Relaxed structures: F-43m CdS(110) on Cc BiScO3(010)

4 cells of CdS(110) on 1 of BiScO3(010), with [1-11] along [100]; the film is strained by −0.2% and −3.1% in the plane and +1.6% along its normal. The learned potential PET-MAD placed the film on the substrate, for up to three pairs of terminations. DFT then relaxed up to 6 Å on each side of the interface, with the rest of the substrate held and the rest of the film rigid, and the same atoms of each slab alone.

The interface (28 Bi, 44 Cd, 84 O, 44 S and 28 Sc atoms), relaxed in r2SCAN+rVV10:
228
Lattice="9.8554 0 0 3.1643 9.5394 0 0 0 57.6" pbc="T T F"
O 7.744 7.409 7.275
O 2.59 7.514 7.325
O 6.696 0.191 7.609
O 5.26 9.184 7.638
O 3.398 2.335 8.071
Bi 7.872 9.281 8.122
Bi 4.428 7.354 8.162
O 6.529 4.521 8.323
Sc 11.245 8.618 8.462
Sc 7.896 6.057 8.649
Sc 1.803 1.287 8.721
Sc 4.739 3.571 8.789
Bi 7.828 2.641 8.865
O 9.546 0.689 8.964
Bi 11.278 4.926 8.987
O 10.018 6.947 9.061
O 9.033 4.473 9.465
O 3.651 4.884 9.801
O 5.853 2.31 9.866
O 1.302 2.957 9.982
O 3.156 7.679 10.055
O 7.553 7.339 10.215
O 2.153 0.262 10.433
O 10.587 9.199 10.481
Bi 9.796 0.09 11.024
O 8.321 2.323 11.029
O 11.109 5.437 11.107
Bi 9.661 7.333 11.173
Sc 9.81 3.663 11.437
Sc 6.537 1.275 11.528
Sc 3.261 6.061 11.474
Sc 6.406 8.463 11.56
Bi 3.117 2.504 11.804
O 4.633 0.48 11.915
Bi 6.526 4.78 11.902
O 5.16 6.797 11.952
O 1.119 2.531 12.741
O 3.684 4.45 12.73
O 8.568 4.82 12.708
O 6.078 2.873 12.785
O 7.661 7.643 13.118
O 6.986 0.05 13.195
O 2.702 7.301 13.162
O 5.266 9.22 13.173
Bi 4.948 0.025 14.049
O 3.53 2.054 13.999
O 6.171 5.288 14.002
Bi 4.718 7.301 14.065
Sc 1.598 1.283 14.408
Sc 4.845 3.665 14.37
Sc 8.108 6.053 14.391
Sc 11.355 8.434 14.428
Bi 8.063 2.531 14.733
Bi 1.602 4.795 14.75
O 9.517 0.518 14.796
O 10.04 6.824 14.799
O 6.047 2.531 15.637
O 8.611 4.45 15.625
O 3.641 4.82 15.603
O 1.151 2.873 15.681
O 2.733 7.643 16.013
O 2.059 0.05 16.091
O 7.629 7.301 16.057
O 10.193 9.22 16.069
Bi 0.02 0.025 16.944
O 8.457 2.054 16.895
O 11.099 5.288 16.898
Bi 9.646 7.301 16.961
Sc 6.526 1.283 17.303
Sc 9.773 3.665 17.266
Sc 3.18 6.053 17.286
Sc 6.427 8.434 17.324
Bi 3.136 2.531 17.629
Bi 6.53 4.795 17.645
O 4.589 0.518 17.692
O 5.112 6.824 17.694
O 1.119 2.531 18.532
O 3.684 4.45 18.521
O 8.568 4.82 18.499
O 6.078 2.873 18.576
O 7.661 7.643 18.909
O 6.986 0.05 18.986
O 2.702 7.301 18.953
O 5.266 9.22 18.964
Bi 4.948 0.025 19.84
O 3.53 2.054 19.791
O 6.171 5.288 19.793
Bi 4.718 7.301 19.856
Sc 1.598 1.283 20.199
Sc 4.845 3.665 20.161
Sc 8.108 6.053 20.182
Sc 11.355 8.434 20.219
Bi 8.063 2.531 20.524
Bi 1.602 4.795 20.541
O 9.517 0.518 20.587
O 10.04 6.824 20.59
O 6.047 2.531 21.428
O 8.611 4.45 21.416
O 3.641 4.82 21.394
O 1.151 2.873 21.472
O 7.637 7.348 21.846
O 2.737 7.636 21.767
O 10.229 9.237 21.883
O 2.065 0.1 21.957
O 8.478 2.045 22.649
Bi 9.838 0.028 22.69
O 11.117 5.253 22.675
Bi 9.662 7.319 22.732
Sc 9.762 3.671 23.063
Sc 3.183 6.05 23.058
Sc 6.442 8.411 23.147
Sc 6.581 1.327 23.161
Bi 3.134 2.502 23.34
O 4.588 0.595 23.453
O 5.03 7 23.535
Bi 6.448 4.79 23.577
O 4.006 4.431 24.057
O 1.059 2.381 24.219
O 8.662 4.805 24.387
O 6.2 2.86 24.53
O 2.547 7.119 24.712
O 7.806 7.677 24.659
O 6.998 0.072 24.764
O 5.682 9.188 25.105
O 3.455 2.131 25.509
Bi 4.793 0.117 25.579
O 6.234 5.404 25.62
Bi 4.561 7.331 25.748
Sc 1.394 1.253 25.848
Sc 8.339 6.121 25.848
Sc 11.319 8.388 25.787
Sc 4.721 3.733 25.903
O 3.185 9.332 26.315
O 10.015 7.086 26.54
O 3.49 4.96 26.896
Bi 11.254 4.749 26.959
Bi 7.737 3.037 27.051
O 1.115 2.593 27.278
O 5.747 3.178 27.589
O 8.355 4.979 27.599
S 5.275 6.949 28.91
S 8.339 9.038 28.932
Cd 4.551 4.55 28.997
Cd 7.755 6.543 29.129
S 8.42 1.966 29.391
Cd 1.1 2.194 29.419
S 1.925 4.615 29.49
Cd 10.625 9.213 29.666
Cd 4.468 0.741 31.031
Cd 4.521 7.837 31.087
S 1.95 0.777 31.244
S 5.066 3.218 31.16
Cd 7.545 3.26 31.396
S 8.37 5.625 31.384
S 11.827 8.002 31.405
Cd 10.844 5.7 31.547
Cd 1.165 1.949 33.338
Cd 4.421 4.351 33.325
S 5.084 6.798 33.343
S 8.369 9.264 33.294
S 8.498 2.053 33.39
S 1.899 4.36 33.445
Cd 7.591 6.873 33.448
Cd 10.883 9.208 33.434
S 1.919 0.844 35.472
Cd 4.439 0.814 35.474
S 5.174 3.228 35.472
Cd 7.694 3.199 35.474
S 8.428 5.613 35.472
Cd 10.949 5.584 35.474
Cd 4.349 7.969 35.474
S 11.683 7.998 35.472
Cd 1.139 2.007 37.58
S 8.474 2.036 37.578
S 1.873 4.421 37.578
Cd 4.394 4.392 37.58
S 5.128 6.806 37.578
Cd 7.649 6.777 37.58
S 8.383 9.191 37.578
Cd 10.904 9.161 37.58
S 1.919 0.844 39.683
Cd 4.439 0.814 39.685
S 5.174 3.228 39.683
Cd 7.694 3.199 39.685
S 8.428 5.613 39.683
Cd 10.949 5.584 39.685
Cd 4.349 7.969 39.685
S 11.683 7.998 39.683
Cd 1.139 2.007 41.79
S 8.474 2.036 41.789
S 1.873 4.421 41.789
Cd 4.394 4.392 41.79
S 5.128 6.806 41.789
Cd 7.649 6.777 41.79
S 8.383 9.191 41.789
Cd 10.904 9.161 41.79
S 1.919 0.844 43.894
Cd 4.439 0.814 43.896
S 5.174 3.228 43.894
Cd 7.694 3.199 43.896
S 8.428 5.613 43.894
Cd 10.949 5.584 43.896
Cd 4.349 7.969 43.896
S 11.683 7.998 43.894
Cd 1.118 2.053 45.939
Cd 4.373 4.438 45.939
Cd 7.628 6.822 45.939
Cd 10.882 9.207 45.939
S 8.452 2.079 46.034
S 1.851 4.464 46.034
S 5.106 6.849 46.034
S 8.361 9.233 46.034
S 1.913 0.856 48.024
S 5.168 3.24 48.024
S 8.423 5.625 48.024
S 11.678 8.01 48.024
Cd 4.427 0.829 48.215
Cd 7.682 3.214 48.215
Cd 10.937 5.599 48.215
Cd 4.336 7.984 48.215
Cd 7.506 0 49.679
Cd 0.905 2.385 49.679
Cd 4.16 4.77 49.679
Cd 7.415 7.155 49.679
S 8.417 2.163 50.361
S 1.817 4.548 50.361
S 5.072 6.933 50.361
S 8.326 9.317 50.361

The strained slab of F-43m CdS(110) alone (44 Cd and 44 S atoms), relaxed in r2SCAN+rVV10:
88
Lattice="9.8554 0 0 3.1643 9.5394 0 0 0 34.56" pbc="T T F"
S 8.433 2.171 6.603
S 1.833 4.556 6.603
S 5.088 6.941 6.603
S 8.343 9.325 6.603
Cd 7.524 0.005 7.277
Cd 0.923 2.39 7.277
Cd 4.178 4.775 7.277
Cd 7.433 7.16 7.277
Cd 4.442 0.834 8.751
Cd 7.697 3.218 8.751
Cd 10.951 5.603 8.751
Cd 4.351 7.988 8.751
S 1.926 0.862 8.936
S 5.181 3.247 8.936
S 8.436 5.632 8.936
S 11.691 8.017 8.936
S 8.468 2.088 10.931
S 1.868 4.473 10.931
S 5.123 6.858 10.931
S 8.378 9.242 10.931
Cd 1.135 2.059 11.021
Cd 4.39 4.444 11.021
Cd 7.645 6.829 11.021
Cd 10.9 9.214 11.021
Cd 4.456 0.824 13.07
S 1.935 0.853 13.068
S 5.191 3.238 13.068
Cd 7.711 3.209 13.07
S 8.445 5.623 13.068
Cd 10.966 5.594 13.07
Cd 4.366 7.978 13.07
S 11.7 8.008 13.068
Cd 1.156 2.016 15.175
S 8.491 2.046 15.174
S 1.89 4.43 15.174
Cd 4.411 4.401 15.175
S 5.145 6.815 15.174
Cd 7.666 6.786 15.175
S 8.4 9.2 15.174
Cd 10.921 9.171 15.175
Cd 4.456 0.824 17.281
S 1.935 0.853 17.279
S 5.191 3.238 17.279
Cd 7.711 3.209 17.281
S 8.445 5.623 17.279
Cd 10.966 5.594 17.281
Cd 4.366 7.978 17.281
S 11.7 8.008 17.279
Cd 1.156 2.016 19.386
S 8.491 2.046 19.384
S 1.89 4.43 19.384
Cd 4.411 4.401 19.386
S 5.145 6.815 19.384
Cd 7.666 6.786 19.386
S 8.4 9.2 19.384
Cd 10.921 9.171 19.386
Cd 4.456 0.824 21.491
S 1.935 0.853 21.49
S 5.191 3.238 21.49
Cd 7.711 3.209 21.491
S 8.445 5.623 21.49
Cd 10.966 5.594 21.491
Cd 4.366 7.978 21.491
S 11.7 8.008 21.49
Cd 1.135 2.062 23.535
Cd 4.389 4.447 23.535
Cd 7.644 6.832 23.535
Cd 10.899 9.217 23.535
S 8.469 2.088 23.629
S 1.868 4.473 23.629
S 5.123 6.858 23.629
S 8.378 9.243 23.629
S 1.93 0.865 25.62
S 5.185 3.25 25.62
S 8.44 5.635 25.62
S 11.694 8.02 25.62
Cd 4.444 0.839 25.811
Cd 7.699 3.224 25.811
Cd 10.954 5.608 25.811
Cd 4.353 7.993 25.811
Cd 7.523 0.009 27.275
Cd 0.922 2.394 27.275
Cd 4.177 4.779 27.275
Cd 7.432 7.164 27.275
S 8.434 2.172 27.957
S 1.833 4.557 27.957
S 5.088 6.942 27.957
S 8.343 9.327 27.957
